Relaxed structures: amorphous SiO2/HfO2 with an oxide layer of 50% Pr and 50% Ta

Each slab has the added oxide between SiO2 below and HfO2 above. Learned potentials melted, quenched and relaxed it. DFT then relaxed only its middle, for up to 12 steps.

A slab (Hf24O112Pr4Si24Ta4), relaxed in r2SCAN:
168
Lattice="10.5 0 0 0 10.5 0 0 0 30" pbc="T T F"
O 7.251 0.693 5.439
O 4.544 0.043 5.522
O 0.292 7.362 5.469
O 1.915 9.595 5.594
O 9.718 9.804 5.554
O 3.735 7.748 5.664
O 5.562 2.706 5.912
O 0.119 4.393 5.887
Si 0.486 8.895 6.039
Si 3.477 9.357 6.044
Si 5.759 1.071 6.076
Si 8.717 0.44 6.17
O 9.642 1.796 6.169
O 4.323 5.068 6.169
Si 0.344 5.976 6.366
Si 3.5 6.407 6.626
Si 5.507 4.121 6.784
O 1.92 6.02 6.843
Si 10.071 3.192 6.881
O 6.832 5.11 6.916
O 9.479 6.137 7.295
O 8.721 3.647 7.646
O 8.28 10.356 7.642
O 5.866 0.78 7.672
O 0.529 8.757 7.673
O 3.595 9.379 7.673
Si 8.234 5.179 7.783
O 0.654 3.058 8.097
O 4.152 6.838 8.053
O 6.113 8.684 8.058
O 5.189 3.599 8.292
Si 6.819 10.139 8.325
Si 4.563 8.34 8.477
O 0.574 0.648 8.669
Si 0.458 9.596 9.045
O 7.955 5.772 9.289
Si 0.307 2.097 9.353
O 9.264 2.156 9.837
Si 5.234 3.455 9.95
O 9.615 9.537 9.875
O 6.956 10.252 9.888
O 4.258 8.547 10.017
O 1.513 8.692 10.218
O 10.271 6.56 10.282
O 2.806 0.28 10.379
O 4.091 2.406 10.366
O 1.374 2.426 10.489
O 6.706 2.857 10.577
Si 8.639 6.495 10.616
O 4.711 4.854 10.717
Si 8.227 9.666 10.7
Si 3.06 9.271 10.802
Si 2.763 1.769 11.012
O 8.087 8.059 10.956
Si 8.206 2.097 11.089
O 2.369 6.492 11.241
Si 0.887 7.249 11.262
O 8.376 0.489 11.663
Si 3.54 5.438 11.79
O 8.215 5.807 11.975
O 8.713 2.921 12.328
O 3.476 9.084 12.31
O 2.691 4.213 12.373
O 0.175 7.823 12.533
O 2.641 1.722 12.613
O 6.346 8.944 12.604
O 4.416 6.03 13.012
Pr 6.959 4.247 13.232
Si 4.896 9.285 13.19
Si 3.091 3.059 13.482
O 4.715 3.004 13.598
Pr 8.243 7.991 13.617
O 4.84 0.299 13.682
O 7.093 1.957 14.187
O 6.614 6.448 14.281
Si 5.005 6.703 14.402
O 4.601 8.257 14.403
Pr 9.334 1.767 14.616
O 8.895 4.272 14.635
O 2.345 3.218 14.871
Ta 5.451 1.565 14.973
O 8.588 9.936 14.963
O 4.563 6.114 15.832
O 3.752 0.98 16.059
O 5.311 3.139 16.095
O 6.248 0.419 16.44
Ta 9.001 4.556 16.447
O 9.695 6.38 16.392
O 8.102 2.68 16.536
O 9.886 0.824 16.801
O 0.09 3.568 16.94
O 7.173 5.196 16.915
Hf 8.131 10.216 16.912
O 7.583 8.068 17.003
Pr 3.043 3.232 17.068
O 4.84 8.6 17.131
Hf 5.785 6.751 17.327
Ta 4.34 10.348 17.505
Hf 6.5 3.307 17.768
Ta 9.364 7.465 17.941
O 4.969 4.742 18.18
O 2.611 10.18 18.196
O 4.814 1.831 18.274
Hf 9.85 2.205 18.325
O 8.536 3.873 18.556
O 0.646 7.549 18.629
O 9.122 9.283 18.562
O 8.124 1.045 18.725
O 1.427 1.982 18.995
O 8.587 6.387 19.119
O 1.849 4.858 19.172
O 5.261 6.97 19.294
O 5.098 10.116 19.385
O 6.324 3.267 19.872
Hf 1.828 10.233 20.034
Hf 1.659 6.67 20.104
Hf 5.099 1.648 20.247
Hf 5.069 4.949 20.223
O 2.732 8.459 20.333
Hf 8.38 10.174 20.3
O 10.123 3.217 20.395
Hf 1.672 3.378 20.442
Hf 8.733 4.775 20.38
O 3.752 3.271 20.48
Hf 5.175 8.514 20.555
O 7.085 8.659 20.562
O 10.383 0.196 20.685
O 3.268 0.754 20.907
O 6.888 5.588 20.939
O 10.428 5.937 20.91
O 3.43 5.98 20.949
O 6.842 0.828 20.977
O 1.621 4.546 22.511
O 5.12 4.544 22.509
O 8.617 4.546 22.512
O 1.622 9.796 22.508
O 5.119 9.793 22.51
O 8.618 9.796 22.507
O 1.621 1.823 22.704
O 5.119 1.82 22.704
O 8.619 1.822 22.703
O 1.619 7.071 22.702
O 5.119 7.068 22.704
O 8.619 7.07 22.703
Hf 3.369 0.705 22.995
Hf 6.869 0.705 22.994
Hf 10.369 0.708 22.991
Hf 3.368 5.955 22.992
Hf 6.868 5.955 22.995
Hf 10.368 5.956 22.995
Hf 1.621 3.291 24.095
Hf 5.12 3.29 24.093
Hf 8.62 3.291 24.094
Hf 1.62 8.541 24.091
Hf 5.12 8.539 24.093
Hf 8.62 8.541 24.09
O 3.369 2.141 24.521
O 6.87 2.141 24.52
O 10.369 2.143 24.519
O 3.37 4.582 24.465
O 6.867 4.582 24.467
O 10.369 4.584 24.467
O 3.368 7.391 24.517
O 6.87 7.391 24.52
O 10.369 7.394 24.518
O 3.369 9.832 24.467
O 6.87 9.832 24.466
O 10.368 9.834 24.46

A slab (Hf24O112Pr4Si24Ta4), relaxed in r2SCAN:
168
Lattice="10.5 0 0 0 10.5 0 0 0 30" pbc="T T F"
O 6.674 5.241 5.466
O 9.338 4.465 5.606
O 5.724 2.921 5.71
O 8.583 6.984 5.695
O 5.652 0.36 5.839
O 3.814 4.537 5.921
O 0.122 8.522 5.937
O 7.84 9.416 5.934
O 0.932 2.723 5.982
Si 8.158 5.497 6.095
O 5.369 8.294 6.086
O 1.144 0.239 6.18
Si 5.435 4.437 6.164
O 3.397 1.702 6.273
O 3.029 6.829 6.302
Si 9.041 8.372 6.351
Si 5.002 1.686 6.456
Si 6.322 9.556 6.5
Si 0.051 3.935 6.56
Si 1.845 1.586 6.683
O 1.177 5.092 6.782
O 2.973 9.179 6.827
Si 1.333 9.261 6.784
Si 2.759 5.348 6.883
Si 4.019 7.942 6.918
O 5.596 4.886 7.727
O 8.157 5.403 7.723
O 5.412 1.902 8.001
O 9.838 3.473 7.955
O 8.956 8.503 7.973
O 6.14 9.698 8.117
O 1.737 1.59 8.302
O 0.969 8.95 8.341
O 4.577 7.365 8.354
O 3.217 5.222 8.466
Si 8.679 4.283 8.773
Si 4.744 5.787 8.78
O 9.903 0.354 9.035
Si 9.995 9.21 8.986
O 7.448 3.324 9.231
Si 6.148 2.365 9.348
Si 0.764 1.203 9.548
Si 5.775 10.096 9.644
O 4.172 10.284 9.639
O 9.15 5.164 10.012
O 6.577 0.95 10.058
O 4.935 3.065 10.062
O 4.899 5.609 10.392
O 9.912 8.549 10.444
O 1.642 0.233 10.493
O 0.454 2.476 10.533
O 2.797 3.715 10.695
Si 3.066 10.076 10.811
O 6.151 9.037 10.901
Si 4.375 4.117 11.182
O 2.912 8.543 11.157
Si 1.409 3.465 11.443
Si 9.46 5.227 11.579
O 0.519 4.835 11.7
Si 9.686 8.281 12.019
O 3.736 0.438 12.085
O 5.765 3.782 12.129
O 9.177 6.708 12.178
Pr 4.143 7.168 12.31
O 8.448 4.239 12.369
Si 6.811 9.1 12.414
O 8.413 9.267 12.426
O 3.689 4.914 12.561
O 1.793 3.078 12.979
Si 7.025 3.931 13.064
O 0.346 8.445 13.072
O 6.404 7.702 13.183
O 6.211 10.312 13.331
Ta 4.193 0.189 13.866
O 3.892 8.909 14.04
O 7.132 2.715 14.094
Ta 2.422 4.553 14.106
O 6.637 5.17 14.124
O 2.809 6.59 14.224
O 2.623 0.863 14.607
O 0.705 4.939 14.693
Pr 0.255 7.146 14.947
Pr 7.89 0.742 14.974
Ta 6.943 6.843 15.032
O 8.444 7.859 15.209
O 3.52 3.718 15.318
O 10.071 0.49 15.396
O 5.237 1.163 15.413
O 5.394 7.376 15.845
Hf 3.401 7.792 15.892
O 1.603 8.769 15.921
Hf 1.354 0.227 15.953
Pr 5.762 3.656 15.989
O 7.299 5.677 16.636
O 2.409 6.103 16.604
O 4.001 9.677 16.55
Si 5.142 0.244 16.78
O 7.479 2.3 16.761
O 6.673 10.151 16.963
O 1.711 1.225 17.653
O 4.605 1.177 18.046
O 4.268 4.033 18.136
O 0.611 7.229 18.054
O 9.343 0.676 18.346
O 3.566 7.596 18.256
O 9.354 4.253 18.369
Ta 2.157 6.242 18.439
O 1.677 4.311 18.511
O 8.551 7.806 18.496
Hf 8.204 2.48 18.551
Hf 2.765 2.598 18.568
Hf 7.898 5.803 18.583
Hf 7.854 9.723 18.653
O 6.889 3.946 19.111
O 6.999 1.076 19.488
O 6.124 6.305 19.465
O 6.107 9.218 19.491
Hf 5.116 4.457 19.842
Hf 10.266 7.777 19.85
O 0.964 9.406 19.826
Hf 0.13 0.652 19.935
Hf 4.735 7.792 19.86
Hf 5.141 0.58 19.951
O 1.314 2.367 20.035
Hf 0.126 4.22 19.955
O 1.046 6.098 20.187
O 4.077 2.469 20.281
O 3.708 5.954 20.303
O 9.268 2.521 20.393
O 9.016 5.948 20.36
O 3.825 9.565 20.421
O 8.983 9.55 20.405
O 5.003 0.736 22.021
O 10.255 0.744 22.026
O 4.997 4.239 22.016
O 10.248 4.253 22.023
O 5.005 7.734 22.024
O 10.256 7.759 22.033
O 2.474 0.743 22.218
O 7.724 0.743 22.221
O 2.468 4.242 22.209
O 7.72 4.249 22.216
O 2.474 7.745 22.221
O 7.726 7.747 22.228
Hf 3.584 2.493 22.498
Hf 8.834 2.498 22.503
Hf 3.588 5.992 22.499
Hf 8.838 5.997 22.512
Hf 3.589 9.493 22.505
Hf 8.842 9.498 22.517
Hf 1 0.746 23.61
Hf 6.25 0.741 23.609
Hf 1 4.246 23.606
Hf 6.246 4.242 23.604
Hf 1.006 7.747 23.616
Hf 6.251 7.74 23.612
O 2.144 2.497 24.028
O 4.949 2.493 23.975
O 7.391 2.494 24.027
O 10.2 2.505 23.977
O 2.15 5.992 24.027
O 4.953 5.985 23.978
O 7.396 5.99 24.037
O 10.207 6.001 23.986
O 2.149 9.498 24.033
O 4.954 9.489 23.982
O 7.396 9.494 24.039
O 10.206 9.505 23.997

A slab (Hf24O112Pr4Si24Ta4), relaxed in r2SCAN:
168
Lattice="10.5 0 0 0 10.5 0 0 0 29" pbc="T T F"
O 9.456 5.36 5.076
O 6.75 5.894 5.098
O 4.896 7.964 5.072
O 4.37 0.25 5.373
O 0.571 7.324 5.372
O 1.628 4.806 5.458
O 4.18 5.397 5.53
O 2.514 9.02 5.474
Si 5.356 6.507 5.691
O 6.089 2.103 5.839
O 3.513 2.834 5.817
Si 0.357 5.767 5.811
Si 4.083 9.208 5.796
O 0.042 10.028 5.826
Si 8.049 5.33 5.903
Si 1.043 8.726 6.033
Si 3.06 4.377 6.131
Si 4.574 1.642 6.19
O 7.927 3.803 6.411
O 8.487 1.21 6.608
Si 7.349 2.369 6.82
Si 9.803 0.37 7.03
O 8.207 6.273 7.223
O 5.62 6.753 7.274
O 0.142 5.611 7.432
O 4.476 9.098 7.377
O 1.114 8.47 7.625
O 0.369 1.413 7.735
O 4.504 1.344 7.795
O 2.906 4.525 7.754
Si 4.758 7.742 8.211
O 9.441 9.755 8.159
Si 9.351 6.058 8.337
O 6.78 2.412 8.356
O 3.315 7.041 8.377
Si 0.017 8.71 8.783
Si 5.527 1.618 9.01
Si 2.858 5.588 8.973
O 9.682 7.406 9.146
Si 0.789 2.028 9.229
O 10.434 3.36 9.446
O 2.35 2.429 9.469
O 8.758 5.131 9.52
O 5.475 7.849 9.638
O 6 0.218 9.65
O 1.516 5.902 9.845
O 0.905 9.213 10.004
O 3.717 4.712 10.055
O 4.839 2.411 10.233
Si 3.427 3.163 10.462
Si 9.522 4.138 10.532
O 0.43 1.15 10.556
O 3.17 8.058 10.827
Si 4.753 7.871 11.095
Si 6.34 10.232 11.138
O 7.804 9.545 11.242
Si 1.776 8.71 11.256
O 8.658 3.273 11.54
Si 1.255 6.002 11.46
O 10.492 4.974 11.652
O 5.245 9.234 11.783
O 5.018 6.499 11.898
O 0.877 7.521 11.909
Si 0.832 0.638 12.028
O 3.003 3.035 12.03
O 2.078 10.095 12.066
O 6.557 0.866 12.295
O 2.534 5.624 12.352
O 10.134 10.249 12.623
Ta 8.297 10.341 12.954
O 0.991 1.877 13.077
Si 3.911 6.157 13.075
Si 2.262 2.907 13.516
Pr 9.455 3.457 13.648
O 3.639 7.571 13.757
O 8.338 1.391 14.021
O 4.416 4.989 14.093
O 1.285 4.075 14.168
O 7.929 9.1 14.244
Pr 5.75 2.042 14.29
O 3.321 2.227 14.52
O 7.34 3.857 14.848
O 5.766 10.209 14.928
O 0.597 7.611 15.492
Pr 4.016 8.856 15.515
O 9.587 5.127 15.645
O 2.077 10.184 15.621
Hf 1.184 5.585 15.936
Ta 7.475 10.098 15.958
O 9.44 10.139 16.021
Hf 4.358 4.968 16.131
O 6.854 1.42 16.239
O 6.249 5.972 16.254
O 3.01 6.643 16.261
Ta 0.612 9.284 16.299
O 2.562 4.172 16.372
Ta 7.872 4.828 16.369
O 5.009 3.205 16.941
O 7.01 8.698 17.061
Pr 2.617 1.99 17.204
O 8.115 3.4 17.659
O 0.58 3.125 17.821
O 0.668 0.44 17.897
O 4.536 0.6 17.903
O 1.086 5.792 17.933
O 4.398 8.298 17.925
O 1.363 8.509 17.863
O 7.952 5.979 18.045
O 7.982 0.577 18.135
Hf 6.161 1.792 18.135
O 4.483 5.735 18.171
Hf 6.174 7.081 18.258
Hf 9.678 1.829 18.425
Hf 2.744 7.056 18.441
O 2.834 3.336 19.252
O 9.664 8.694 19.439
O 6.176 3.339 19.476
Hf 0.89 4.434 19.475
Hf 4.39 9.813 19.534
Hf 8.075 4.644 19.611
O 6.336 8.55 19.634
Hf 0.975 9.698 19.584
Hf 4.442 4.37 19.674
Hf 8.022 9.68 19.651
O 9.605 3.233 19.844
O 2.74 8.484 19.886
O 2.703 0.494 19.982
O 6.129 0.62 19.989
O 2.672 5.763 20.049
O 6.268 5.869 20.024
O 9.768 0.637 20.079
O 9.757 5.701 20.065
O 0.964 4.669 21.687
O 4.471 4.669 21.689
O 7.965 4.666 21.69
O 0.964 9.918 21.686
O 4.474 9.918 21.688
O 7.965 9.917 21.691
O 0.963 1.942 21.879
O 4.466 1.943 21.881
O 7.963 1.941 21.887
O 0.966 7.193 21.878
O 4.468 7.193 21.882
O 7.966 7.192 21.884
Hf 2.716 0.829 22.17
Hf 6.215 0.826 22.175
Hf 9.713 0.827 22.173
Hf 2.717 6.079 22.17
Hf 6.217 6.076 22.174
Hf 9.715 6.078 22.172
Hf 0.965 3.413 23.268
Hf 4.466 3.413 23.271
Hf 7.965 3.412 23.274
Hf 0.967 8.663 23.269
Hf 4.469 8.663 23.271
Hf 7.968 8.662 23.273
O 2.715 4.705 23.64
O 6.215 4.703 23.647
O 9.714 4.705 23.645
O 2.717 9.955 23.639
O 6.216 9.953 23.649
O 9.716 9.955 23.646
O 2.714 2.265 23.694
O 6.213 2.262 23.701
O 9.716 2.264 23.698
O 2.717 7.515 23.696
O 6.217 7.512 23.7
O 9.719 7.514 23.696

A slab (Hf24O112Pr4Si24Ta4), relaxed in r2SCAN:
168
Lattice="10.5 0 0 0 10.5 0 0 0 30" pbc="T T F"
O 3.771 7.743 5.46
O 9.585 5.311 5.564
O 9.933 0.17 5.738
O 9.465 2.635 5.687
O 1.26 6.575 5.737
O 5.697 9.625 5.741
O 1.648 9.165 5.838
O 7.476 1.032 6.101
O 9.752 8.157 6.117
O 6.062 6.858 6.231
Si 2.315 7.725 6.157
Si 5.131 8.196 6.247
Si 10.224 6.617 6.302
O 4.958 1.707 6.438
Si 9.016 1.282 6.455
Si 9.757 3.975 6.492
Si 0.182 9.459 6.454
Si 6.038 0.501 6.564
O 5.662 4.224 6.806
O 0.708 3.971 7.209
Si 4.71 3.021 7.376
O 3.136 3.356 7.404
Si 5.891 5.716 7.405
O 8.655 4.036 7.681
O 2.402 7.455 7.767
O 4.741 8.423 7.818
O 9.818 6.382 7.873
O 0.458 9.829 8.03
O 6.136 0.165 8.123
O 9.345 1.273 8.075
Si 1.774 3.389 8.274
O 4.539 5.926 8.297
O 7.151 5.95 8.394
Si 8.667 5.42 8.514
Si 3.788 7.325 8.573
O 1.317 1.88 8.705
Si 0.189 0.711 8.864
O 5.104 2.772 8.92
O 1.772 4.338 9.581
Si 5.729 10.388 9.662
O 4.115 10.177 9.831
O 9.115 5.22 10.095
O 3.406 7.658 10.105
Si 5.969 2.74 10.253
O 7.536 3.193 10.256
O 6.53 9.1 10.282
O 0.043 0.147 10.352
O 0.449 7.792 10.543
O 6.048 1.171 10.645
Si 3.513 9.102 10.886
O 5.788 6.632 10.959
Si 0.532 9.275 11.136
O 5.263 3.895 11.161
Si 8.403 4.198 11.157
Pr 0.936 5.689 11.278
Si 6.091 8.14 11.547
O 2.128 9.555 11.532
Si 5.808 5.268 11.816
O 9.597 3.573 12.018
O 4.663 8.851 12.007
O 7.405 5.032 12.147
O 10.17 9.391 12.493
O 6.941 8.086 12.888
O 5.001 5.492 13.187
O 9.581 1.377 13.444
O 2.349 5.297 13.376
O 10.129 5.972 13.429
O 3.801 2.99 13.486
Si 9.576 2.996 13.592
Si 3.745 4.615 13.812
Si 9.971 10.33 13.763
O 8.195 3.443 14.311
O 0.373 3.503 14.413
O 3.835 9.131 14.519
Pr 6.021 9.68 14.507
O 0.955 10.487 14.488
Pr 7.92 6.069 14.567
O 8.902 9.566 14.656
Ta 0.802 5.52 14.979
Si 4.126 2.691 15.147
O 1.411 7.442 15.086
Ta 2.151 9.139 15.183
O 5.629 2.077 15.296
O 4.139 4.37 15.392
O 7.372 7.999 15.639
O 2.957 1.894 15.849
O 7.849 0.905 15.91
Ta 7.399 2.741 16.113
O 9.761 5.691 16.097
O 6.747 4.599 16.349
Pr 0.73 1.824 16.353
O 1.934 4.992 16.362
Ta 8.222 9.493 16.578
O 9.276 3.16 16.782
O 2.395 9.7 16.884
O 6.234 9.765 16.927
O 10.008 10.16 16.982
O 7.034 2.699 18.012
Hf 9.782 4.706 18.07
O 8.587 8.365 18.132
O 1.053 3.459 18.193
O 4.31 3.581 18.273
Hf 6.104 4.653 18.414
Hf 2.659 4.828 18.382
O 4.493 6.068 18.353
O 4.378 0.94 18.533
O 7.99 5.609 18.523
O 0.842 6.01 18.482
O 0.939 0.954 18.587
O 7.944 0.315 18.737
Hf 2.689 10.297 18.807
Hf 5.922 10.092 18.856
Hf 9.876 9.942 19.053
O 4.099 8.944 19.188
O 1.257 8.936 19.28
O 9.467 3.298 19.647
Hf 7.821 2.074 19.911
Hf 8.025 7.191 19.9
O 6.393 8.43 19.881
Hf 0.856 2.385 20.005
Hf 4.375 2.383 19.989
Hf 4.617 7.205 20.006
O 6.173 3.409 20.137
O 2.605 3.538 20.133
Hf 0.775 7.193 20.096
O 6.219 6.001 20.418
O 2.703 6.326 20.363
O 9.579 8.474 20.403
O 2.648 0.945 20.512
O 6.095 0.87 20.483
O 9.711 0.908 20.511
O 9.672 5.968 20.509
O 0.912 2.013 22.131
O 4.418 2.012 22.124
O 7.916 2.013 22.127
O 0.917 7.264 22.141
O 4.419 7.265 22.141
O 7.92 7.267 22.142
O 0.918 4.738 22.328
O 4.418 4.738 22.324
O 7.917 4.741 22.329
O 0.916 9.986 22.328
O 4.417 9.985 22.327
O 7.917 9.986 22.335
Hf 2.667 0.602 22.611
Hf 6.166 0.601 22.613
Hf 9.666 0.604 22.616
Hf 2.668 5.855 22.622
Hf 6.167 5.856 22.621
Hf 9.668 5.856 22.623
Hf 0.916 3.267 23.715
Hf 4.417 3.265 23.709
Hf 7.915 3.265 23.713
Hf 0.916 8.52 23.723
Hf 4.416 8.52 23.724
Hf 7.917 8.518 23.727
O 2.668 1.974 24.08
O 6.165 1.971 24.082
O 9.663 1.973 24.088
O 2.668 4.414 24.142
O 6.164 4.413 24.142
O 9.666 4.414 24.143
O 2.667 7.226 24.095
O 6.168 7.223 24.097
O 9.669 7.226 24.098
O 2.666 9.669 24.145
O 6.163 9.667 24.148
O 9.668 9.669 24.149

A slab (Hf24O112Pr4Si24Ta4), relaxed in r2SCAN:
168
Lattice="10.5 0 0 0 10.5 0 0 0 30" pbc="T T F"
O 0.125 0.099 5.404
O 0.422 7.996 5.461
O 2.744 9.601 5.611
O 8.546 9.056 5.707
O 8.246 1.367 5.828
Si 1.164 9.407 5.869
O 7.656 3.997 6.012
O 8.871 6.288 5.971
Si 9.131 0.048 6.11
Si 9.46 7.758 6.191
O 6.388 6.367 6.548
O 4.395 0.877 6.56
O 4.925 8.612 6.625
Si 7.702 5.45 6.747
Si 7.792 2.586 6.818
Si 3.871 9.848 6.795
O 3.899 6.18 7.268
Si 5.206 7.167 7.308
O 3.931 3.467 7.372
O 6.352 2.299 7.471
O 1.158 9.436 7.481
Si 4.771 2.083 7.603
O 9.299 10.493 7.74
O 9.624 7.905 7.827
O 8.867 2.793 8.029
Si 3.706 4.853 8.203
Si 10.282 9.322 8.287
O 7.91 5.144 8.352
O 3.472 9.816 8.383
O 2.251 5.004 8.902
O 5.641 7.363 8.873
O 4.45 1.598 9.117
Si 8.786 3.986 9.14
O 4.858 4.916 9.375
O 10.233 4.572 9.586
Si 3.925 0.163 9.692
O 10.214 9.36 9.903
Si 1.255 4.616 10.078
Si 5.433 6.275 10.059
O 8.023 3.473 10.441
O 2.607 0.095 10.598
O 1.756 3.202 10.673
O 5.094 10.129 10.674
O 6.839 6.16 10.824
O 7.141 8.778 10.957
O 7.34 1.014 11.084
O 4.258 6.718 11.169
O 1.577 5.744 11.254
Si 10.029 8.868 11.448
Si 6.507 10.183 11.493
O 9.182 7.34 11.582
Si 7.804 2.448 11.66
Si 7.543 7.376 11.668
Si 3.068 5.918 11.989
O 0.936 8.419 12.042
Si 2.467 0.397 12.185
Si 2.462 3.166 12.152
O 0.901 0.838 12.308
O 3.518 4.388 12.274
O 3.277 1.825 12.391
O 9.21 2.363 12.484
O 9.193 9.755 12.51
O 6.624 3.077 12.593
Si 0.141 1.987 13.133
O 6.897 7.256 13.14
O 6.277 10.085 13.091
O 1.151 3.304 13.156
O 3.085 9.917 13.253
O 2.835 6.701 13.353
Pr 0.422 6.892 13.543
Pr 4.592 8.33 13.533
Ta 6.178 3.404 14.403
O 5.789 5.242 14.545
O 0.001 1.444 14.644
Pr 8.296 9.903 14.563
O 8.896 7.43 14.761
O 7.656 2.126 14.948
O 4.681 2.535 14.898
O 8.21 4.575 15
O 0.892 8.562 15.044
Ta 7.348 6.424 15.123
O 6.094 8.082 15.429
Si 8.212 3.26 16.032
O 3.756 8.858 16.035
O 9.36 0.088 16.593
Ta 0.182 1.379 16.582
Ta 1.807 8.505 16.59
Pr 3.849 1.361 16.712
Si 5.256 8.669 16.716
O 9.583 2.979 16.769
O 1.731 0.033 16.925
O 1.79 2.656 16.929
O 6.85 3.433 16.875
O 7.331 6.442 16.927
O 1.921 6.691 16.899
O 5.876 10.153 16.97
O 5.309 7.905 18.132
O 0.527 8.52 18.215
O 5.43 1.661 18.574
O 0.258 1.396 18.654
O 0.373 4.934 18.709
O 2.874 8.635 18.692
O 8.003 1.507 18.785
O 2.865 4.892 18.803
O 5.584 4.961 18.754
O 7.855 8.563 18.798
O 2.844 1.389 18.896
Hf 1.569 3.258 18.94
O 8.116 4.925 18.875
Hf 1.556 6.564 18.924
Hf 6.833 6.594 18.934
Hf 6.841 10.385 18.855
Hf 6.766 3.296 19.003
Hf 1.54 10.218 19.146
O 5.314 10.116 20.142
Hf 4.155 8.407 20.236
Hf 4.235 1.511 20.316
Hf 9.381 1.486 20.285
Hf 4.23 4.971 20.272
Hf 9.494 4.953 20.271
O 0.02 6.851 20.281
Hf 9.271 8.469 20.264
O 0.089 3.162 20.438
O 0.01 10.118 20.437
O 5.346 6.796 20.45
O 5.361 3.219 20.561
O 2.778 6.741 20.645
O 2.818 3.183 20.699
O 8.063 3.183 20.73
O 8.037 6.74 20.708
O 7.997 10.273 20.716
O 2.805 10.172 20.771
O 3.933 1.463 22.378
O 9.185 1.464 22.39
O 3.933 4.97 22.383
O 9.184 4.966 22.391
O 3.932 8.463 22.38
O 9.185 8.461 22.39
O 1.406 1.463 22.576
O 6.657 1.464 22.58
O 1.403 4.966 22.57
O 6.659 4.965 22.58
O 1.403 8.46 22.576
O 6.657 8.464 22.583
Hf 2.522 3.215 22.858
Hf 7.775 3.214 22.871
Hf 2.523 6.714 22.863
Hf 7.775 6.716 22.874
Hf 2.521 10.212 22.86
Hf 7.773 10.214 22.872
Hf 5.183 1.463 23.965
Hf 10.44 1.462 23.971
Hf 5.187 4.964 23.968
Hf 10.441 4.963 23.972
Hf 5.183 8.463 23.969
Hf 10.438 8.461 23.974
O 3.89 3.215 24.332
O 9.145 3.214 24.345
O 3.889 6.723 24.341
O 3.89 10.215 24.333
O 9.146 10.215 24.343
O 1.088 3.216 24.387
O 6.332 3.214 24.392
O 1.087 6.709 24.394
O 6.331 6.712 24.396
O 9.142 6.72 24.351
O 1.088 10.211 24.393
O 6.332 10.214 24.396
